Relaxed point defects in ZnInGaO4 (R3m)

Each is one defect in a periodic cell, named by the atoms that it adds and removes. Nearby atoms may have rearranged, and its site needn't be the most stable one. Unless it was free, the lattice is the bulk crystal's, which may come from another functional.

One interstitial S atom (Ga9In9O36SZn9, charge +1, atomic moments summing to 0.8 μB), loosely relaxed in r2SCAN:
64
Lattice="-4.9658 -8.601 0 4.9658 -8.601 0 -1.6553 -4.7783 8.588" pbc="T T T"
Zn -3.303 -11.475 0.013
Zn 0.023 -11.475 0.036
Zn -4.924 -8.617 0.019
Zn -1.629 -8.595 0.023
O 0.165 -15.304 0.608
O -1.634 -12.386 0.595
O 1.688 -12.437 0.601
O 3.42 -9.693 0.61
O -3.264 -9.578 0.564
O 0.009 -9.582 0.589
O -1.707 -6.701 0.627
O 0.012 -3.802 0.621
O 1.092 -6.563 0.809
O -1.695 -14.381 2.447
O 0.036 -17.214 2.47
O -3.288 -11.49 2.547
O 0.015 -11.478 2.512
Ga -3.273 -9.569 2.527
O -1.608 -8.607 2.531
O 1.7 -8.582 2.501
Ga 0.009 -15.312 2.56
O 1.661 -14.326 2.648
Ga -1.643 -12.445 2.573
Ga 1.665 -12.425 2.587
O 3.318 -11.484 2.627
Ga 0.041 -9.56 2.571
Ga 3.354 -9.564 2.566
Ga -1.655 -6.69 2.582
Ga 0.009 -3.823 2.587
Ga 1.604 -6.68 2.704
O -0.046 -5.702 2.692
O -1.614 -18.121 4.482
O -0.036 -15.333 4.474
O -1.606 -12.459 4.511
O -4.92 -12.435 4.536
O 1.635 -12.401 4.541
O -3.296 -9.554 4.465
O 0.049 -9.586 4.516
O -1.622 -6.722 4.53
O -3.31 -15.292 4.576
In 1.686 -14.372 5.464
In -3.292 -11.476 5.519
In 3.367 -11.476 5.487
In -1.636 -8.607 5.527
In 0.022 -17.209 5.565
In -1.66 -14.369 5.576
In 0.015 -11.475 5.619
In 1.69 -8.589 5.564
In -0.003 -5.732 5.647
O 0.032 -13.585 6.568
O -4.928 -10.508 6.612
O -1.71 -10.482 6.592
O 1.858 -10.438 6.577
O -3.297 -7.662 6.614
O 0.011 -7.677 6.646
O -1.674 -4.77 6.636
O -1.626 -16.263 6.668
O -3.278 -13.367 6.651
S 0.466 -11.713 8.263
Zn -2.775 -18.856 8.505
Zn 0.078 -13.979 8.479
Zn -4.9 -10.494 8.548
Zn -2.006 -10.323 8.482
Zn -3.274 -7.72 8.556

One interstitial S atom (Ga9In9O36SZn9, charge +3, atomic moments summing to 0.8 μB), loosely relaxed in r2SCAN:
64
Lattice="-4.9658 -8.601 0 4.9658 -8.601 0 -1.6553 -4.7783 8.588" pbc="T T T"
Zn -3.27 -6.064 0.086
Zn -0.489 -11.095 0.346
O -3.284 -9.548 0.519
O -0.067 -3.809 0.542
O -0.052 -15.348 0.557
O -1.784 -12.432 0.582
O 3.325 -9.542 0.552
O 0.008 -9.336 0.625
O -1.569 -6.688 0.609
O 1.666 -6.666 0.565
O 1.641 -14.208 2.324
O 0.033 -11.463 2.368
O 3.174 -11.496 2.378
Ga -3.253 -9.587 2.444
Ga -0.018 -15.24 2.481
O -1.655 -14.309 2.513
O -3.356 -11.478 2.483
Ga 3.294 -9.568 2.494
O -1.663 -8.565 2.537
Ga 1.67 -6.666 2.516
Ga -0.049 -3.813 2.512
O 0.034 -17.202 2.633
Ga -1.713 -12.423 2.557
Ga 0.005 -9.471 2.571
O 1.689 -8.58 2.587
Ga -1.63 -6.657 2.555
O 0.029 -5.714 2.572
Ga 1.603 -12.398 2.784
O 0.011 -15.189 4.435
O -3.163 -9.665 4.409
O -1.629 -18.167 4.504
O -3.237 -15.297 4.501
O -5.01 -12.363 4.457
O -1.602 -12.365 4.456
O -0.025 -9.617 4.459
O -1.705 -6.652 4.464
O 1.635 -12.409 4.606
In 0.179 -17.187 5.004
In 1.576 -8.618 5.411
In -1.639 -14.246 5.476
In -3.28 -11.496 5.543
In -1.637 -8.598 5.548
In 0.004 -5.714 5.495
In 1.669 -14.331 5.642
In 3.334 -11.477 5.629
In -0.013 -11.455 5.673
O -3.361 -7.69 6.511
O -3.293 -13.391 6.571
O -0.021 -13.407 6.631
O -1.658 -10.496 6.626
O 1.657 -10.458 6.598
O 0.003 -7.635 6.556
O -1.63 -4.793 6.618
O -4.875 -10.656 6.712
O -1.815 -16.09 6.894
S -1.026 -17.439 7.271
O -0.196 -17.094 8.51
Zn -3.325 -13.302 8.517
Zn -3.246 -7.575 8.479
Zn -0.096 -7.648 8.519
Zn -1.645 -4.816 8.548
Zn 0.037 -13.325 8.58
Zn -1.628 -10.488 8.576
Zn 1.634 -10.493 8.569

One interstitial Co atom (CoGa9In9O36Zn9, charge +3), loosely relaxed in r2SCAN:
64
Lattice="-4.9658 -8.601 0 4.9658 -8.601 0 -1.6553 -4.7783 8.588" pbc="T T T"
Zn -0.269 -11.622 0.096
Zn 1.654 -8.291 0.096
Zn -1.383 -3.025 0.104
O 1.66 -12.228 0.388
O 0.167 -9.653 0.37
O 3.146 -9.655 0.389
O -0.007 -15.287 0.511
O -3.317 -9.574 0.502
O -1.643 -6.675 0.502
O -1.807 -12.511 0.604
O 1.654 -6.514 0.603
O 0.151 -3.91 0.628
O -1.602 -8.631 2.336
O -0.048 -17.243 2.378
O 1.667 -14.269 2.376
O -0.016 -11.483 2.387
O 3.332 -11.478 2.424
O 1.661 -8.576 2.388
Ga -0.001 -15.29 2.465
Ga 1.657 -12.384 2.503
Ga -3.302 -9.559 2.467
Ga 0.031 -9.573 2.47
Ga 3.278 -9.575 2.501
Ga -1.649 -6.694 2.467
O -1.654 -14.334 2.602
Ga -1.683 -12.433 2.568
O -3.298 -11.45 2.597
Ga 1.65 -6.657 2.567
O -0.009 -5.751 2.599
Ga 0.042 -3.845 2.589
O 0.049 -15.317 4.402
O 0.019 -9.568 4.399
O -3.279 -9.491 4.44
O -1.695 -6.75 4.439
O -1.697 -18.144 4.46
O -3.301 -15.359 4.509
O -4.982 -12.413 4.502
O -1.591 -12.396 4.509
O 1.624 -12.394 4.461
In 0.003 -17.231 5.433
In -1.666 -14.328 5.418
In 1.684 -14.323 5.434
In -3.311 -11.459 5.535
In 0.007 -11.428 5.514
In -1.624 -8.619 5.469
In 1.625 -8.628 5.512
In -0.008 -5.736 5.533
In 3.317 -11.469 5.572
O -3.29 -13.391 6.565
O -4.961 -10.473 6.58
O -1.642 -10.48 6.572
O 1.64 -10.502 6.588
O -0.019 -7.672 6.571
O -1.685 -4.799 6.579
O -1.415 -16.111 6.728
O 1.426 -16.112 6.743
O 0.005 -13.651 6.727
Co 0.006 -15.292 7.802
Zn 0.008 -19.084 8.544
Zn -3.307 -13.381 8.525
Zn 3.29 -13.401 8.542
Zn -1.677 -10.515 8.527
Zn 1.677 -10.525 8.545
Zn -0.008 -7.626 8.526

One interstitial Co atom (CoGa9In9O36Zn9, charge +1, atomic moments summing to 2 μB), loosely relaxed in r2SCAN:
64
Lattice="-4.9658 -8.601 0 4.9658 -8.601 0 -1.6553 -4.7783 8.588" pbc="T T T"
Zn -0.179 -11.551 0.108
Zn 1.633 -8.403 0.113
Zn -1.46 -2.978 0.078
O -0.004 -15.287 0.549
O 1.672 -12.394 0.507
O -3.31 -9.563 0.542
O -0.012 -9.551 0.521
O 3.294 -9.583 0.507
O -1.648 -6.686 0.541
O -1.746 -12.488 0.594
O 1.666 -6.577 0.593
O 0.107 -3.883 0.603
O -0.01 -11.478 2.437
O 1.659 -8.585 2.436
O -0.007 -17.211 2.479
Ga 0.008 -15.294 2.513
O 1.661 -14.322 2.477
Ga 1.664 -12.416 2.503
O 3.337 -11.482 2.47
Ga -3.308 -9.556 2.513
Ga -0.003 -9.554 2.509
Ga 3.309 -9.566 2.502
O -1.653 -8.601 2.495
Ga -1.653 -6.69 2.512
O -1.644 -14.34 2.583
Ga -1.672 -12.433 2.561
O -3.3 -11.457 2.551
Ga 1.657 -6.667 2.561
O -0.003 -5.745 2.55
Ga 0.033 -3.839 2.569
O 0.018 -9.567 4.445
O -1.677 -18.16 4.452
O -3.318 -15.315 4.488
O 0.027 -15.305 4.468
O -4.963 -12.424 4.492
O -1.637 -12.403 4.489
O 1.646 -12.405 4.452
O -3.305 -9.546 4.47
O -1.662 -6.699 4.469
In -0.004 -17.226 5.496
In -1.67 -14.327 5.476
In 1.676 -14.32 5.497
In 0.004 -11.466 5.546
In 3.311 -11.469 5.543
In -1.646 -8.604 5.515
In 1.656 -8.603 5.545
In -3.313 -11.46 5.557
In -0.008 -5.736 5.556
O -1.645 -16.229 6.624
O -3.31 -13.379 6.586
O -0.01 -13.397 6.626
O -4.976 -10.503 6.597
O -1.647 -10.502 6.596
O 1.652 -10.508 6.595
O -0.003 -7.656 6.597
O -3.306 -7.647 6.63
O -1.667 -4.773 6.597
Co 0.008 -15.293 7.71
Zn -3.323 -13.371 8.546
Zn 1.678 -10.525 8.547
Zn -4.961 -10.502 8.566
Zn -1.667 -10.523 8.551
Zn 0.005 -7.629 8.552
Zn -1.661 -4.785 8.566

One interstitial Co atom (CoGa9In9O36Zn9, charge +2, atomic moments summing to 3 μB), loosely relaxed in r2SCAN:
64
Lattice="-4.9658 -8.601 0 4.9658 -8.601 0 -1.6553 -4.7783 8.588" pbc="T T T"
Zn -0.224 -11.565 0.131
Zn 1.625 -8.354 0.131
Zn -1.425 -2.999 0.077
O 1.661 -12.32 0.439
O 3.222 -9.611 0.437
O -0.007 -15.286 0.526
O -3.332 -9.561 0.512
O 0.034 -9.575 0.458
O -1.663 -6.668 0.513
O -1.774 -12.494 0.591
O 1.656 -6.547 0.59
O 0.127 -3.895 0.597
O -0.015 -11.475 2.413
O 3.335 -11.48 2.418
O -1.64 -8.608 2.41
O 1.655 -8.58 2.412
O -0.028 -17.22 2.453
Ga 0 -15.29 2.485
O 1.658 -14.3 2.455
Ga 1.657 -12.401 2.487
Ga -3.308 -9.556 2.479
Ga -0.001 -9.554 2.497
Ga 3.292 -9.568 2.486
Ga -1.654 -6.69 2.48
O -1.651 -14.336 2.581
Ga -1.68 -12.431 2.556
O -3.301 -11.454 2.553
Ga 1.65 -6.661 2.555
O -0.007 -5.747 2.552
Ga 0.039 -3.843 2.563
O -1.684 -18.158 4.438
O 0.023 -15.305 4.44
O 1.641 -12.398 4.439
O 0.023 -9.569 4.43
O -3.273 -9.535 4.438
O -1.654 -6.733 4.439
O -3.308 -15.341 4.487
O -4.969 -12.422 4.48
O -1.61 -12.399 4.488
In 0.016 -17.245 5.421
In -1.678 -14.322 5.416
In 1.7 -14.328 5.421
In -3.309 -11.462 5.543
In 0.018 -11.461 5.54
In 3.315 -11.469 5.545
In -1.64 -8.61 5.517
In 1.662 -8.619 5.538
In -0.002 -5.738 5.542
O -3.292 -13.389 6.562
O -4.967 -10.491 6.568
O -1.637 -10.508 6.579
O 1.656 -10.511 6.589
O 0.008 -7.663 6.578
O -3.362 -7.615 6.628
O -1.673 -4.787 6.567
O -1.53 -16.192 6.67
O 0.016 -13.51 6.669
Co -0.02 -15.275 7.672
Zn -0.004 -19.092 8.53
Zn -3.324 -13.371 8.535
Zn 3.291 -13.386 8.53
Zn -1.678 -10.518 8.534
Zn 1.67 -10.52 8.54
Zn -0.003 -7.624 8.533

One interstitial Co atom (CoGa9In9O36Zn9, charge +4, atomic moments summing to 1 μB), loosely relaxed in r2SCAN:
64
Lattice="-4.9658 -8.601 0 4.9658 -8.601 0 -1.6553 -4.7783 8.588" pbc="T T T"
Zn -0.291 -11.647 0.097
Zn 1.666 -8.264 0.108
Zn -1.392 -3.014 0.136
O 0.22 -9.685 0.33
O 1.649 -12.2 0.365
O 3.12 -9.659 0.369
O -0.009 -15.285 0.506
O -3.314 -9.579 0.499
O -1.638 -6.674 0.499
O -1.827 -12.519 0.611
O 1.65 -6.495 0.61
O 0.135 -3.901 0.627
O -1.585 -8.64 2.308
O -0.056 -17.248 2.355
O 1.668 -14.259 2.352
O -0.018 -11.482 2.366
O 3.327 -11.476 2.411
O 1.659 -8.575 2.369
Ga 0.003 -15.291 2.457
Ga 1.653 -12.38 2.523
Ga -3.299 -9.565 2.459
Ga 0.039 -9.578 2.484
Ga 3.274 -9.574 2.521
Ga -1.642 -6.693 2.459
O -1.647 -14.339 2.617
Ga -1.69 -12.436 2.574
O -3.304 -11.454 2.605
Ga 1.649 -6.651 2.575
O -0.008 -5.744 2.605
Ga 0.041 -3.844 2.608
O 0.062 -15.323 4.406
O 0.031 -9.575 4.392
O -3.273 -9.483 4.432
O -1.698 -6.757 4.432
O -1.704 -18.142 4.465
O -3.299 -15.37 4.514
O -4.986 -12.41 4.522
O -1.579 -12.394 4.515
O 1.618 -12.388 4.467
In 0.002 -17.246 5.414
In -1.667 -14.327 5.398
In 1.695 -14.313 5.415
In -1.6 -8.632 5.441
In -3.306 -11.458 5.541
In 0.007 -11.414 5.518
In 1.613 -8.634 5.517
In -0.005 -5.74 5.54
In 3.316 -11.468 5.595
O -3.275 -13.399 6.574
O -4.956 -10.461 6.583
O -1.643 -10.472 6.57
O 1.638 -10.502 6.592
O -0.027 -7.674 6.57
O -1.695 -4.81 6.582
O -1.389 -16.101 6.743
O 1.375 -16.084 6.771
O 0.007 -13.686 6.75
Co 0.008 -15.295 7.807
Zn -3.317 -13.375 8.528
Zn -4.957 -10.498 8.544
Zn -1.677 -10.507 8.524
Zn 1.676 -10.525 8.545
Zn -0.015 -7.63 8.524
Zn -1.662 -4.792 8.544
